Relaxed point defects in SiZn2AlPSe4 (I-4)

Each is one defect in a periodic cell, named by the atoms that it adds and removes. Nearby atoms may have rearranged, and its site needn't be the most stable one. Unless it was free, the lattice is the bulk crystal's, which may come from another functional.

One Si vacancy (Al16P16Se64Si15Zn32, charge -4), relaxed in r2SCAN:
143
Lattice="10.8384 0 0 0 10.8384 0 2.7096 2.7096 27.6397" pbc="T T T"
Si 5.417 0 0.004
Si 10.836 5.418 -0.002
Zn 2.653 2.662 0.067
Zn 8.178 8.177 0.061
P 1.147 1.357 1.211
P 9.685 9.481 1.209
P 6.712 1.355 1.295
P 4.156 4.047 1.28
P 9.598 4.033 1.294
P 1.238 6.805 1.29
P 6.68 6.79 1.279
P 4.124 9.482 1.296
Zn 8.261 10.779 2.445
Zn 2.573 10.895 2.443
Si 10.979 2.704 2.541
Zn 2.674 5.417 2.509
Zn 8.16 5.422 2.513
Si 10.691 8.13 2.536
Si 5.421 2.688 2.556
Si 5.414 8.149 2.555
Se 3.999 1.562 3.994
Se 9.46 1.597 3.978
Se 6.834 3.855 3.986
Se 4 6.982 3.985
Se 1.372 9.238 3.972
Se 6.835 9.275 3.994
Se 1.453 3.928 4.077
Se 9.383 6.911 4.079
Zn 5.415 10.836 5.148
Zn 10.833 10.833 5.112
Zn 5.417 5.419 5.172
Zn 10.84 5.421 5.23
Se 1.408 1.39 6.747
Se 6.827 1.395 6.744
Se 4.006 9.439 6.746
Se 9.424 9.442 6.749
Se 4.006 4.02 6.753
Se 9.42 4.004 6.777
Se 1.417 6.834 6.777
Se 6.829 6.814 6.753
Al 5.422 2.708 8.163
Al 10.841 2.691 8.172
Al 2.707 5.419 8.176
Al 8.13 5.418 8.176
Al 5.415 8.128 8.163
Al 10.834 8.145 8.174
Al 2.706 10.837 8.162
Al 8.128 10.837 8.163
Se 4.136 1.267 9.639
Se 1.286 4.14 9.648
Se 6.702 4.148 9.649
Se 6.698 9.572 9.64
Se 9.549 1.259 9.655
Se 4.136 6.69 9.65
Se 9.551 6.698 9.65
Se 1.288 9.58 9.656
Zn 2.724 2.712 10.993
Zn 8.136 2.716 10.993
Zn 2.718 8.14 10.993
Zn 8.128 8.144 10.993
Se 6.626 1.357 12.412
Se 12.046 1.357 12.412
Se 4.224 4.069 12.417
Se 9.642 4.07 12.413
Se 6.626 6.778 12.413
Se 12.046 6.776 12.408
Se 4.224 9.492 12.414
Se 9.64 9.49 12.415
Si 5.423 2.708 13.826
Si 10.842 2.712 13.823
Zn 2.711 5.421 13.814
Zn 8.131 5.419 13.814
Si 5.421 8.131 13.824
Si 10.841 8.127 13.821
Zn 2.711 10.839 13.815
Zn 8.131 10.841 13.816
Se 4.056 1.51 15.23
Se 9.481 1.509 15.229
Se 6.782 3.912 15.232
Se 12.204 3.911 15.23
Se 4.058 6.93 15.229
Se 9.477 6.929 15.227
Se 6.785 9.328 15.231
Se 12.201 9.328 15.228
Zn 5.411 5.414 16.641
Zn 10.835 5.417 16.636
Zn 5.409 10.827 16.637
Zn 10.834 10.83 16.641
Se 3.967 4 17.99
Se 9.407 4.001 18.001
Se 6.852 6.84 17.988
Se 12.267 6.836 18.001
Se 3.984 9.414 18.007
Se 9.398 9.409 17.992
Se 6.842 12.248 17.996
Se 12.283 12.25 17.985
Al 5.402 2.708 19.468
Al 10.856 2.71 19.469
Al 2.708 5.419 19.479
Al 8.126 5.422 19.467
Al 5.423 8.124 19.479
Al 10.837 8.133 19.478
Al 2.71 10.842 19.479
Al 8.132 10.838 19.467
Se 6.707 4.134 20.865
Se 12.154 4.121 20.893
Se 4.116 6.71 20.894
Se 9.534 6.711 20.89
Se 6.724 9.55 20.889
Se 12.141 9.549 20.894
Se 4.102 12.14 20.894
Se 9.549 12.125 20.867
Zn 8.128 2.711 22.391
Zn 8.131 8.133 22.449
Zn 2.714 2.718 22.526
Zn 2.71 8.13 22.459
Se 9.621 4.146 23.569
Se 11.999 6.722 23.641
Se 4.26 9.534 23.641
Se 6.633 12.114 23.565
Se 11.946 12.177 23.645
Se 4.32 4.087 23.651
Se 6.574 6.734 23.656
Se 9.685 9.527 23.659
Si 5.405 2.575 25.109
Si 10.851 2.843 25.106
Zn 8.13 5.386 25.11
Si 5.398 8.134 25.09
Si 10.858 8.12 25.089
Zn 8.12 10.874 25.107
Zn 2.659 5.282 25.157
Zn 2.757 10.966 25.155
P 6.744 3.956 26.349
P 4.062 6.836 26.337
P 12.192 9.418 26.338
P 9.508 12.304 26.345
P 12.234 3.841 26.418
P 9.51 6.843 26.365
P 6.747 9.413 26.365
P 4.017 12.413 26.415
Zn 10.921 5.343 27.567
Si 8.128 8.128 27.629
Zn 5.335 10.916 27.565

One Si vacancy (Al16P16Se64Si15Zn32, charge -2), loosely relaxed in r2SCAN:
143
Lattice="10.8384 0 0 0 10.8384 0 2.7096 2.7096 27.6397" pbc="T T T"
Si 5.386 0.009 0.038
Si 5.374 5.38 0.04
Si 10.691 5.422 0.009
Zn 2.681 8.106 0.012
Si 10.758 10.737 0.032
Zn 8.195 2.841 0.061
Zn 2.459 2.743 0.243
P 9.51 9.318 1.23
P 6.69 1.392 1.273
P 9.736 4.004 1.326
P 6.676 6.739 1.301
P 1.235 6.759 1.252
P 4.166 9.425 1.298
P 4.1 4.049 1.361
P 0.999 1.187 1.559
Zn 8.242 5.347 2.428
Zn 8.257 10.879 2.434
Si 5.405 2.684 2.601
Zn 2.601 5.413 2.649
Si 10.816 8.048 2.573
Si 5.485 8.134 2.61
Zn 2.676 10.713 2.563
Se 10.213 1.473 3.217
Se 3.97 1.521 3.985
Se 6.899 3.785 3.959
Se 4.118 6.986 4.007
Se 9.395 6.956 3.996
Se 1.453 9.105 4.003
Se 6.912 9.375 3.958
Se 1.658 4.006 4.248
Zn 10.943 10.827 5.095
Zn 5.473 5.356 5.224
Zn 10.968 5.466 5.165
Zn 5.436 10.862 5.234
Se 1.44 1.404 6.701
Se 6.863 1.423 6.734
Se 9.467 4.045 6.701
Se 6.872 6.812 6.734
Se 4.036 9.454 6.738
Se 9.479 9.5 6.702
Se 4.054 4.009 6.765
Se 1.426 6.894 6.807
Al 10.856 2.723 8.124
Al 5.474 2.748 8.199
Al 2.727 5.437 8.156
Al 8.185 5.417 8.16
Al 5.45 8.123 8.157
Al 10.87 8.202 8.195
Al 2.734 10.866 8.162
Al 8.167 10.861 8.15
Se 4.169 1.284 9.636
Se 9.588 1.285 9.627
Se 1.303 4.145 9.617
Se 4.165 6.693 9.64
Se 9.577 6.73 9.632
Se 6.733 9.584 9.611
Se 6.755 4.187 9.669
Se 1.313 9.641 9.675
Zn 2.73 2.72 10.987
Zn 8.168 2.723 10.993
Zn 8.136 8.146 10.995
Zn 2.737 8.151 10.98
Se 6.643 1.373 12.417
Se 12.052 1.367 12.42
Se 4.226 4.082 12.419
Se 9.661 4.079 12.427
Se 1.222 6.797 12.414
Se 6.635 6.786 12.424
Se 4.236 9.498 12.425
Se 9.645 9.502 12.423
Si 5.426 2.721 13.821
Si 10.857 2.721 13.833
Zn 2.718 5.438 13.819
Zn 8.147 5.426 13.818
Si 5.436 8.144 13.833
Si 10.846 8.14 13.825
Zn 2.711 10.841 13.814
Zn 8.136 10.851 13.821
Se 4.05 1.531 15.231
Se 9.472 1.536 15.239
Se 6.796 3.911 15.237
Se 12.223 3.915 15.248
Se 9.473 6.949 15.238
Se 4.055 6.953 15.238
Se 12.211 9.331 15.243
Se 6.8 9.337 15.252
Zn 5.416 5.426 16.59
Zn 10.841 5.431 16.594
Zn 5.412 10.855 16.593
Zn 10.831 10.851 16.593
Se 3.978 4.015 18.006
Se 9.399 4.017 18.005
Se 6.832 6.839 18.011
Se 12.252 6.848 18.015
Se 3.975 9.437 18.004
Se 9.4 9.439 18.012
Se 6.836 12.262 18.012
Se 12.248 12.259 18.021
Al 5.398 2.714 19.466
Al 10.815 2.719 19.473
Al 2.691 5.425 19.464
Al 8.113 5.424 19.465
Al 5.397 8.135 19.463
Al 10.819 8.137 19.475
Al 2.694 10.841 19.469
Al 8.11 10.843 19.469
Se 6.692 4.143 20.902
Se 12.111 4.149 20.906
Se 4.102 6.705 20.901
Se 9.515 6.708 20.906
Se 6.69 9.56 20.903
Se 12.122 9.559 20.912
Se 4.1 12.128 20.909
Se 9.511 12.131 20.912
Zn 2.688 2.722 22.372
Zn 8.082 2.708 22.382
Zn 2.677 8.11 22.385
Zn 8.076 8.116 22.377
Se 6.544 6.702 23.649
Se 11.955 6.704 23.628
Se 4.253 9.489 23.644
Se 9.62 9.527 23.613
Se 11.948 12.176 23.608
Se 4.22 4.115 23.661
Se 9.581 4.109 23.705
Se 6.53 12.166 23.678
Si 10.78 8.122 25.039
Zn 2.677 10.848 25.019
Si 5.365 2.726 25.109
Si 10.8 2.708 25.083
Zn 2.651 5.401 25.124
Si 5.373 8.072 25.095
Zn 8.075 10.813 25.095
Zn 8.017 5.404 25.177
P 12.14 9.42 26.241
P 9.451 6.852 26.348
P 4.035 12.249 26.345
P 9.435 12.277 26.349
P 12.126 3.957 26.394
P 3.989 6.856 26.386
P 6.724 9.356 26.361
P 6.609 4.004 26.499
Zn 10.755 10.744 27.574

One Si vacancy (Al16P16Se64Si15Zn32, charge -3, atomic moments summing to 0.6 μB), relaxed in r2SCAN:
143
Lattice="10.8384 0 0 0 10.8384 0 2.7096 2.7096 27.6397" pbc="T T T"
Si 5.408 0.022 0.032
Si 5.394 5.402 0.036
Si 10.724 5.404 0.047
Zn 2.687 8.132 0.009
Zn 2.544 2.676 0.147
Zn 8.222 2.824 0.08
Si 0.019 10.834 0.065
P 6.705 1.389 1.282
P 4.111 4.048 1.316
P 1.244 6.784 1.269
P 6.689 6.768 1.299
P 9.553 9.415 1.265
P 4.15 9.469 1.299
P 9.764 3.974 1.37
P 1.047 1.377 1.454
Zn 8.255 5.358 2.425
Zn 2.6 10.831 2.488
Si 5.412 2.702 2.582
Zn 2.605 5.381 2.628
Si 5.447 8.142 2.592
Si 10.83 8.104 2.583
Zn 8.217 10.886 2.567
Se 9.746 1.499 3.7
Se 3.983 1.544 3.971
Se 6.883 3.819 3.957
Se 4.05 6.991 3.971
Se 9.397 6.99 3.989
Se 1.429 9.204 4.004
Se 6.868 9.318 3.977
Se 1.634 3.982 4.216
Zn 10.96 5.462 5.106
Zn 5.418 5.361 5.167
Zn 10.77 10.792 5.162
Zn 5.423 10.861 5.197
Se 1.401 1.357 6.719
Se 6.856 1.408 6.727
Se 9.463 4.055 6.7
Se 6.826 6.782 6.728
Se 4.023 9.452 6.741
Se 4.036 3.999 6.756
Se 1.405 6.885 6.799
Se 9.427 9.412 6.775
Al 10.843 2.711 8.11
Al 2.71 5.427 8.138
Al 5.429 8.114 8.149
Al 5.455 2.723 8.181
Al 8.166 5.407 8.152
Al 10.858 8.156 8.23
Al 8.132 10.839 8.16
Al 2.714 10.852 8.167
Se 4.158 1.268 9.644
Se 9.566 1.274 9.621
Se 1.289 4.14 9.612
Se 4.154 6.676 9.634
Se 6.696 9.569 9.631
Se 6.737 4.163 9.656
Se 9.558 6.685 9.665
Se 1.309 9.612 9.695
Zn 2.713 2.708 10.965
Zn 8.156 2.71 10.982
Zn 2.737 8.125 10.979
Zn 8.115 8.126 10.98
Se 6.634 1.356 12.409
Se 12.044 1.357 12.411
Se 4.217 4.066 12.408
Se 9.652 4.069 12.419
Se 6.619 6.77 12.419
Se 12.052 6.775 12.41
Se 4.23 9.487 12.419
Se 9.63 9.484 12.41
Si 5.423 2.71 13.807
Si 10.849 2.711 13.821
Zn 2.714 5.418 13.809
Zn 8.133 5.416 13.806
Si 5.424 8.129 13.823
Si 10.84 8.13 13.808
Zn 2.71 10.837 13.802
Zn 8.132 10.841 13.812
Se 4.052 1.518 15.223
Se 9.473 1.522 15.233
Se 6.788 3.901 15.228
Se 12.214 3.906 15.239
Se 4.049 6.939 15.235
Se 9.472 6.938 15.226
Se 6.791 9.326 15.238
Se 12.207 9.322 15.226
Zn 5.42 5.42 16.588
Zn 10.841 5.426 16.592
Zn 5.418 10.847 16.593
Zn 10.842 10.842 16.59
Se 3.989 4.008 18
Se 9.406 4.01 17.998
Se 6.842 6.832 18.003
Se 12.264 6.841 18.003
Se 3.985 9.431 18
Se 9.411 9.431 18.002
Se 6.844 12.257 18.005
Se 12.262 12.253 18.009
Al 5.412 2.711 19.467
Al 10.831 2.715 19.466
Al 2.702 5.419 19.461
Al 8.125 5.419 19.463
Al 5.41 8.131 19.461
Al 10.831 8.13 19.469
Al 2.706 10.839 19.469
Al 8.121 10.838 19.463
Se 6.713 4.134 20.899
Se 12.128 4.139 20.9
Se 4.112 6.705 20.894
Se 9.525 6.71 20.902
Se 12.134 9.55 20.902
Se 6.708 9.553 20.897
Se 4.113 12.127 20.904
Se 9.529 12.128 20.897
Zn 2.702 2.718 22.396
Zn 8.119 2.709 22.395
Zn 2.699 8.117 22.401
Zn 8.105 8.125 22.399
Se 11.978 6.719 23.636
Se 4.262 9.521 23.628
Se 9.653 9.535 23.626
Se 6.56 12.161 23.648
Se 11.967 12.167 23.619
Se 4.241 4.118 23.653
Se 9.64 4.117 23.666
Se 6.568 6.72 23.653
Si 5.396 2.716 25.095
Si 10.828 2.721 25.091
Zn 2.686 5.42 25.143
Zn 8.089 5.412 25.15
Si 5.388 8.109 25.092
Si 10.814 8.133 25.066
Zn 2.693 10.849 25.058
Zn 8.107 10.833 25.098
P 12.163 9.421 26.29
P 4.052 12.268 26.334
P 6.691 3.999 26.418
P 12.164 3.964 26.383
P 4.038 6.876 26.381
P 9.484 6.859 26.364
P 6.747 9.387 26.355
P 9.467 12.283 26.354
Zn 10.818 10.807 27.625

One Si vacancy (Al16P16Se64Si15Zn32, charge -1, atomic moments summing to 0.6 μB), loosely relaxed in r2SCAN:
143
Lattice="10.8384 0 0 0 10.8384 0 2.7096 2.7096 27.6397" pbc="T T T"
Si 10.794 5.459 0.039
Zn 2.725 8.156 -0.002
Si 10.78 10.724 0.034
Si 5.411 0.021 0.051
Zn 8.255 2.798 0.137
Si 5.397 5.392 0.051
Zn 2.498 2.716 0.266
P 9.518 9.309 1.234
P 6.706 1.391 1.315
P 1.29 6.83 1.265
P 6.683 6.754 1.321
P 4.182 9.451 1.319
P 4.124 4.056 1.371
P 9.776 4.09 1.423
P 0.973 1.176 1.573
Zn 8.226 5.41 2.506
Zn 8.217 10.808 2.46
Si 5.419 2.701 2.621
Zn 2.705 5.498 2.63
Si 5.473 8.137 2.621
Si 10.832 8.078 2.592
Zn 2.679 10.739 2.566
Se 10.142 1.408 3.234
Se 1.214 4.044 3.764
Se 3.935 1.578 3.984
Se 6.921 3.789 3.983
Se 4.106 6.978 4.042
Se 9.39 7.021 4.025
Se 1.476 9.125 4.016
Se 6.861 9.372 3.999
Zn 10.921 10.804 5.117
Zn 5.506 5.359 5.248
Zn 10.911 5.489 5.235
Zn 5.39 10.898 5.248
Se 1.407 1.42 6.669
Se 6.849 1.433 6.71
Se 4.004 4.03 6.71
Se 9.448 4.03 6.685
Se 6.859 6.821 6.724
Se 4.006 9.458 6.718
Se 9.449 9.498 6.679
Se 1.44 6.866 6.758
Al 10.84 2.72 8.129
Al 2.7 10.871 8.139
Al 8.136 10.857 8.143
Al 5.421 2.73 8.155
Al 2.714 5.431 8.168
Al 8.163 5.413 8.151
Al 5.425 8.135 8.151
Al 10.837 8.172 8.152
Se 4.137 1.283 9.608
Se 9.557 1.288 9.604
Se 1.288 4.144 9.611
Se 6.717 4.164 9.613
Se 4.143 6.706 9.624
Se 9.567 6.714 9.611
Se 1.284 9.607 9.617
Se 6.715 9.578 9.603
Zn 2.711 2.714 10.999
Zn 8.134 2.72 10.996
Zn 8.132 8.137 10.996
Zn 2.706 8.153 10.989
Se 6.623 1.356 12.393
Se 12.039 1.354 12.4
Se 4.22 4.074 12.401
Se 9.642 4.076 12.402
Se 6.623 6.775 12.395
Se 12.042 6.779 12.391
Se 4.223 9.496 12.4
Se 9.639 9.495 12.403
Si 5.419 2.71 13.808
Si 10.839 2.713 13.811
Zn 2.706 5.424 13.802
Zn 8.127 5.421 13.806
Si 5.42 8.131 13.808
Si 10.84 8.131 13.808
Zn 2.708 10.838 13.806
Zn 8.125 10.841 13.806
Se 4.048 1.52 15.222
Se 9.466 1.522 15.222
Se 6.784 3.903 15.224
Se 12.207 3.905 15.225
Se 4.047 6.942 15.22
Se 9.469 6.941 15.221
Se 6.786 9.322 15.226
Se 12.205 9.323 15.226
Zn 5.414 5.424 16.588
Zn 10.84 5.426 16.589
Zn 5.419 10.844 16.59
Zn 10.837 10.845 16.589
Se 3.985 4.006 18.006
Se 9.407 4.008 18.004
Se 6.842 6.835 18.009
Se 12.263 6.839 18.012
Se 3.988 9.431 18.011
Se 9.409 9.432 18.015
Se 6.843 12.252 18.018
Se 12.26 12.251 18.02
Al 5.41 2.711 19.469
Al 10.829 2.713 19.47
Al 2.702 5.417 19.465
Al 8.123 5.418 19.463
Al 5.412 8.129 19.467
Al 10.832 8.13 19.472
Al 2.705 10.836 19.475
Al 8.123 10.837 19.475
Se 6.708 4.138 20.913
Se 12.122 4.143 20.917
Se 4.121 6.693 20.91
Se 9.531 6.699 20.912
Se 12.136 9.547 20.925
Se 6.706 9.552 20.921
Se 4.115 12.125 20.922
Se 9.53 12.128 20.923
Zn 2.701 2.722 22.371
Zn 8.111 2.713 22.376
Zn 2.701 8.098 22.378
Zn 8.111 8.113 22.372
Se 4.233 4.132 23.674
Se 9.599 4.122 23.725
Se 6.589 6.706 23.695
Se 11.981 6.692 23.652
Se 4.262 9.486 23.67
Se 9.661 9.511 23.653
Se 6.55 12.18 23.687
Se 11.966 12.182 23.652
Si 5.382 2.737 25.106
Si 10.809 2.722 25.102
Zn 2.68 5.409 25.146
Si 5.402 8.084 25.112
Si 10.818 8.099 25.068
Zn 2.692 10.839 25.052
Zn 8.102 10.822 25.087
Zn 8.064 5.409 25.221
P 12.167 9.397 26.294
P 4.059 12.257 26.342
P 12.161 3.955 26.415
P 4.037 6.848 26.421
P 9.515 6.84 26.423
P 6.756 9.374 26.373
P 9.45 12.281 26.365
P 6.63 4.007 26.514
Zn 10.766 10.745 27.581

One interstitial Se atom (Al16P16Se65Si16Zn32, charge -2), loosely relaxed in r2SCAN:
145
Lattice="10.8384 0 0 0 10.8384 0 2.7096 2.7096 27.6397" pbc="T T T"
P 1.267 1.334 1.276
P 6.682 1.337 1.281
P 4.156 4.02 1.275
P 9.571 4.022 1.275
P 1.265 6.757 1.281
P 6.688 6.754 1.279
P 4.151 9.439 1.278
P 9.574 9.439 1.272
Zn 2.715 5.388 2.542
Zn 8.132 5.387 2.545
Zn 2.714 10.81 2.544
Zn 8.131 10.805 2.54
Si 5.418 2.68 2.578
Si 10.841 2.68 2.567
Si 5.422 8.098 2.572
Si 10.837 8.101 2.575
Se 4.019 1.516 3.979
Se 9.433 1.526 3.964
Se 1.409 3.831 3.967
Se 6.827 3.837 3.975
Se 4.021 6.939 3.972
Se 9.436 6.937 3.974
Se 1.406 9.262 3.971
Se 6.828 9.253 3.972
Zn 5.428 5.389 5.305
Zn 10.838 5.374 5.289
Zn 5.422 10.795 5.301
Zn 10.838 10.819 5.288
Se 1.459 6.794 6.628
Se 9.385 9.403 6.644
Se 1.43 1.389 6.681
Se 6.859 1.36 6.68
Se 3.992 3.964 6.677
Se 9.398 3.959 6.67
Se 6.84 6.803 6.708
Se 3.996 9.384 6.7
Al 5.42 2.65 8.128
Al 10.825 2.674 8.14
Al 2.708 5.387 8.124
Al 8.139 5.38 8.147
Al 10.841 8.095 8.06
Al 2.704 10.803 8.14
Al 5.422 8.101 8.188
Al 8.118 10.78 8.159
Se 6.709 4.074 9.548
Se 9.617 6.658 9.504
Se 1.232 9.538 9.522
Se 4.137 1.217 9.578
Se 9.524 1.253 9.573
Se 1.291 4.107 9.557
Se 4.08 6.673 9.578
Se 6.751 9.488 9.618
Zn 2.708 2.665 10.988
Zn 2.59 8.093 10.987
Zn 8.109 2.671 11.053
Zn 8.175 7.958 11.053
Se 6.675 6.429 12.043
Se 11.952 1.36 12.279
Se 4.217 4.048 12.293
Se 9.661 4.04 12.337
Se 11.951 6.722 12.332
Se 4.023 9.451 12.321
Se 6.594 1.289 12.387
Se 9.623 9.469 12.388
Zn 2.66 5.346 13.673
Zn 8.095 5.384 13.67
Zn 2.611 10.912 13.667
Si 5.394 2.704 13.762
Si 10.868 2.73 13.767
Si 10.825 8.112 13.792
Zn 8.152 10.895 13.861
Se 6.805 8.106 14.107
Si 4.613 8.614 14.434
Se 3.948 1.595 15.131
Se 9.537 1.598 15.189
Se 6.769 3.896 15.161
Se 12.242 3.88 15.161
Se 9.54 6.845 15.193
Se 12.168 9.37 15.168
Se 3.664 6.698 15.354
Se 7.322 9.913 15.86
Zn 5 10.406 15.959
Zn 5.372 5.415 16.497
Zn 10.906 5.386 16.572
Zn 10.798 10.847 16.579
Se 9.419 4.002 17.994
Se 6.833 6.834 17.954
Se 12.273 12.251 18.02
Se 4.031 3.983 18.056
Se 12.252 6.82 18.072
Se 3.97 9.439 18.054
Se 9.516 9.426 18.145
Se 6.773 12.273 18.097
Al 10.836 2.709 19.447
Al 8.124 5.434 19.414
Al 5.427 8.139 19.417
Al 8.107 10.896 19.435
Al 5.469 2.722 19.524
Al 2.74 5.403 19.452
Al 2.728 10.853 19.479
Al 10.897 8.126 19.559
Se 12.12 4.154 20.91
Se 4.165 6.681 20.909
Se 9.55 6.655 20.926
Se 6.712 9.556 20.897
Se 9.582 12.106 20.929
Se 6.732 4.22 20.963
Se 12.168 9.59 20.994
Se 4.136 12.109 20.962
Zn 2.685 2.695 22.271
Zn 8.159 2.727 22.253
Zn 2.759 8.116 22.286
Zn 8.11 8.104 22.25
Se 4.239 4.083 23.638
Se 6.588 6.713 23.643
Se 12.027 6.721 23.63
Se 9.659 9.49 23.629
Se 12.002 12.132 23.642
Se 6.613 12.154 23.624
Se 9.687 4.096 23.654
Se 4.276 9.513 23.654
Si 5.42 2.688 25.024
Si 10.839 2.685 25.041
Si 5.426 8.104 25.044
Si 10.838 8.104 25.024
Zn 2.709 5.398 25.068
Zn 8.127 5.397 25.065
Zn 2.709 10.816 25.06
Zn 8.13 10.816 25.053
P 6.756 3.952 26.337
P 12.177 3.954 26.344
P 4.081 6.838 26.344
P 9.504 6.834 26.336
P 6.763 9.376 26.341
P 12.175 9.373 26.334
P 4.086 12.252 26.333
P 9.497 12.254 26.341
Zn 5.416 5.39 27.628
Zn 10.833 5.39 27.63
Si 8.132 8.101 27.621
Si 13.544 8.104 27.624
Zn 5.415 10.809 27.628
Zn 10.834 10.809 27.625
Si 2.712 13.518 27.619
Si 8.124 13.519 27.625

One interstitial Se atom (Al16P16Se65Si16Zn32, charge -1, atomic moments summing to 0.6 μB), loosely relaxed in r2SCAN:
145
Lattice="10.8384 0 0 0 10.8384 0 2.7096 2.7096 27.6397" pbc="T T T"
P 1.272 1.347 1.277
P 6.688 1.348 1.276
P 4.159 4.032 1.275
P 9.576 4.033 1.274
P 1.27 6.769 1.276
P 6.694 6.767 1.279
P 9.578 9.449 1.273
P 4.157 9.451 1.277
Zn 2.719 5.403 2.536
Zn 8.136 5.398 2.542
Zn 2.719 10.821 2.54
Zn 8.135 10.818 2.534
Si 5.425 2.691 2.573
Si 10.843 2.691 2.567
Si 5.425 8.109 2.571
Si 10.844 8.111 2.572
Se 4.019 1.534 3.977
Se 9.43 1.541 3.966
Se 1.419 3.841 3.966
Se 6.834 3.844 3.976
Se 4.019 6.953 3.975
Se 9.433 6.955 3.973
Se 1.417 9.265 3.971
Se 6.836 9.262 3.972
Zn 5.425 5.394 5.278
Zn 10.84 5.388 5.258
Zn 5.424 10.81 5.274
Zn 10.839 10.823 5.255
Se 1.449 6.796 6.648
Se 1.429 1.385 6.681
Se 6.849 1.372 6.697
Se 4 3.976 6.692
Se 9.41 3.972 6.67
Se 6.841 6.802 6.701
Se 4.003 9.398 6.698
Se 9.401 9.408 6.654
Al 5.419 2.67 8.144
Al 10.832 2.677 8.131
Al 2.713 5.396 8.131
Al 8.143 5.387 8.132
Al 10.847 8.105 8.078
Al 2.709 10.809 8.137
Al 8.121 10.785 8.148
Al 5.42 8.1 8.166
Se 9.609 6.654 9.523
Se 1.251 9.546 9.545
Se 4.138 1.226 9.592
Se 9.541 1.24 9.569
Se 1.293 4.112 9.563
Se 6.713 4.114 9.575
Se 4.103 6.676 9.592
Se 6.724 9.509 9.612
Zn 2.706 2.673 10.978
Zn 8.117 2.663 10.992
Zn 8.161 8 10.983
Zn 2.619 8.096 10.981
Se 6.7 6.528 12.17
Se 11.964 1.339 12.276
Se 9.683 4.006 12.307
Se 4.232 4.051 12.293
Se 11.954 6.724 12.309
Se 6.596 1.307 12.357
Se 4.066 9.416 12.387
Se 9.601 9.443 12.368
Zn 2.627 5.308 13.641
Zn 8.181 5.31 13.677
Zn 2.63 10.927 13.667
Si 5.403 2.703 13.76
Si 10.866 2.7 13.759
Si 10.834 8.102 13.774
Zn 8.214 10.952 13.761
Se 6.638 7.861 14.375
Si 4.451 8.601 14.539
Se 3.98 1.574 15.142
Se 9.524 1.586 15.191
Se 6.769 3.898 15.159
Se 12.221 3.857 15.154
Se 9.553 6.832 15.169
Se 12.161 9.373 15.153
Se 3.574 6.633 15.382
Se 7.34 9.829 15.684
Zn 5.037 10.418 16.067
Zn 5.364 5.417 16.516
Zn 10.904 5.375 16.591
Zn 10.811 10.85 16.597
Se 4.019 3.972 18.038
Se 9.408 3.991 17.983
Se 6.819 6.827 17.97
Se 6.767 12.206 18.028
Se 12.275 12.249 18.012
Se 12.237 6.821 18.071
Se 3.96 9.405 18.078
Se 9.494 9.425 18.115
Al 10.835 2.709 19.448
Al 8.121 5.421 19.419
Al 8.1 10.88 19.439
Al 5.463 2.682 19.474
Al 2.734 5.398 19.452
Al 5.427 8.126 19.459
Al 2.716 10.849 19.488
Al 10.869 8.117 19.553
Se 12.125 4.144 20.905
Se 6.718 4.175 20.917
Se 4.147 6.674 20.917
Se 9.53 6.657 20.927
Se 6.72 9.553 20.911
Se 4.134 12.111 20.944
Se 9.567 12.107 20.909
Se 12.153 9.576 20.976
Zn 2.699 2.703 22.297
Zn 8.15 2.724 22.267
Zn 2.746 8.119 22.312
Zn 8.119 8.113 22.297
Se 4.251 4.097 23.636
Se 9.683 4.102 23.64
Se 6.588 6.714 23.642
Se 12.019 6.722 23.631
Se 4.278 9.522 23.644
Se 9.67 9.509 23.632
Se 12.005 12.139 23.64
Se 6.61 12.155 23.621
Si 5.425 2.695 25.025
Si 10.839 2.697 25.037
Si 5.427 8.113 25.041
Si 10.842 8.114 25.029
Zn 2.713 5.406 25.067
Zn 8.134 5.405 25.068
Zn 2.715 10.824 25.062
Zn 8.131 10.825 25.059
P 6.76 3.963 26.334
P 12.181 3.962 26.338
P 4.086 6.845 26.341
P 9.508 6.846 26.337
P 6.765 9.383 26.34
P 12.18 9.382 26.333
P 4.088 12.263 26.333
P 9.502 12.262 26.338
Zn 5.422 5.401 27.627
Zn 10.841 5.4 27.626
Si 2.711 8.112 27.621
Si 8.136 8.113 27.624
Zn 5.422 10.822 27.626
Zn 10.84 10.819 27.624
Si 2.716 13.53 27.62
Si 8.129 13.531 27.621
